Relaxed surfaces of Ga2SiTe (P-4m2)

Miller indices refer to the conventional cell with roughly a = 4.2 Å, c = 5.9 Å. A slab's termination, or an adsorbate's site, needn't be the most stable one. Unless it was free, the lattice is the bulk crystal's, which may come from another functional.

A (113) slab (28 Ga, 14 Si and 14 Te atoms), relaxed in r2SCAN+rVV10:
56
Lattice="5.8903 0 0 0 21.2105 0 0 0 25.6627" pbc="T T F"
Te 5.781 20.3 7.042
Si 0.14 3.168 7.482
Si 3.175 13.84 7.621
Ga 4.685 1.227 8.018
Ga 1.526 12.424 8.402
Te 3.012 17.947 8.545
Te 0.09 7.352 8.601
Ga 4.954 4.862 8.692
Ga 1.952 15.57 8.756
Ga 1.344 20.041 9.198
Si 2.853 0.722 9.478
Ga 1.403 2.638 9.478
Ga 4.555 9.295 9.648
Si 5.746 11.378 9.688
Ga 4.25 13.285 9.777
Te 2.845 4.846 10.366
Te 5.748 15.478 10.402
Ga 4.239 17.763 10.946
Ga 1.373 7.043 11.001
Si 5.833 19.559 11.116
Si 2.823 8.948 11.229
Ga 4.345 0.231 11.294
Ga 1.392 10.867 11.517
Te 5.841 2.432 11.912
Te 2.858 13.042 12.096
Ga 4.353 4.567 12.628
Ga 1.336 15.236 12.708
Si 5.793 6.489 12.831
Si 2.865 17.094 12.831
Ga 4.353 8.411 13.035
Ga 1.336 18.952 12.955
Te 2.858 21.146 13.567
Te 5.841 10.545 13.751
Ga 1.392 2.11 14.145
Si 2.823 4.029 14.434
Ga 4.345 12.746 14.369
Si 5.833 14.629 14.546
Ga 1.373 5.934 14.661
Ga 4.239 16.425 14.716
Te 2.845 8.132 15.296
Te 5.748 18.71 15.26
Ga 4.25 20.903 15.886
Si 5.746 1.6 15.975
Ga 4.555 3.682 16.014
Ga 1.403 10.34 16.184
Si 2.853 12.256 16.185
Ga 1.344 14.147 16.465
Ga 1.952 18.618 16.906
Ga 4.954 8.115 16.971
Te 0.09 5.626 17.061
Te 3.012 16.241 17.117
Ga 1.526 0.554 17.261
Ga 4.685 11.75 17.645
Si 3.175 20.348 18.042
Si 0.14 9.809 18.181
Te 5.781 13.888 18.621

A (112) slab (20 Ga, 10 Si and 10 Te atoms), relaxed in r2SCAN+rVV10 with the first 10 atoms held:
40
Lattice="5.8903 0 0 0 8.3128 0 0 0 33.3444" pbc="T T F"
Ga 4.418 6.39 13.745
Ga 1.473 8.08 15.443
Te 2.945 2.035 15.633
Si 2.945 6.191 15.633
Ga 1.473 4.303 15.824
Ga 4.418 5.993 17.521
Si 0 4.104 17.711
Te 0 8.261 17.711
Ga 4.418 2.216 17.902
Ga 1.473 3.906 19.599
Si 3.199 6.097 6.954
Te 3.08 2.107 7.176
Ga 2.088 8.034 7.739
Ga 1.752 4.408 7.862
Ga 4.406 5.998 9.068
Si 5.878 4.133 9.429
Te 5.878 8.282 9.387
Ga 4.393 2.252 9.537
Ga 1.487 3.959 11.313
Si 2.941 2.042 11.452
Te 2.977 6.218 11.456
Ga 1.469 0.148 11.684
Ga 4.409 1.852 13.349
Te 5.888 4.119 13.56
Si 5.884 8.281 13.566
Si 2.939 2.015 19.778
Te 2.943 6.177 19.784
Ga 1.464 0.131 19.996
Ga 4.414 1.835 21.66
Te 0.032 4.078 21.888
Si 5.887 8.254 21.892
Ga 4.433 6.336 22.031
Ga 1.448 8.044 23.808
Si 2.933 6.163 23.916
Te 2.933 2.014 23.957
Ga 1.46 4.298 24.276
Ga 4.698 5.887 25.482
Ga 5.033 2.262 25.606
Te 0.135 8.189 26.169
Si 0.254 4.199 26.391
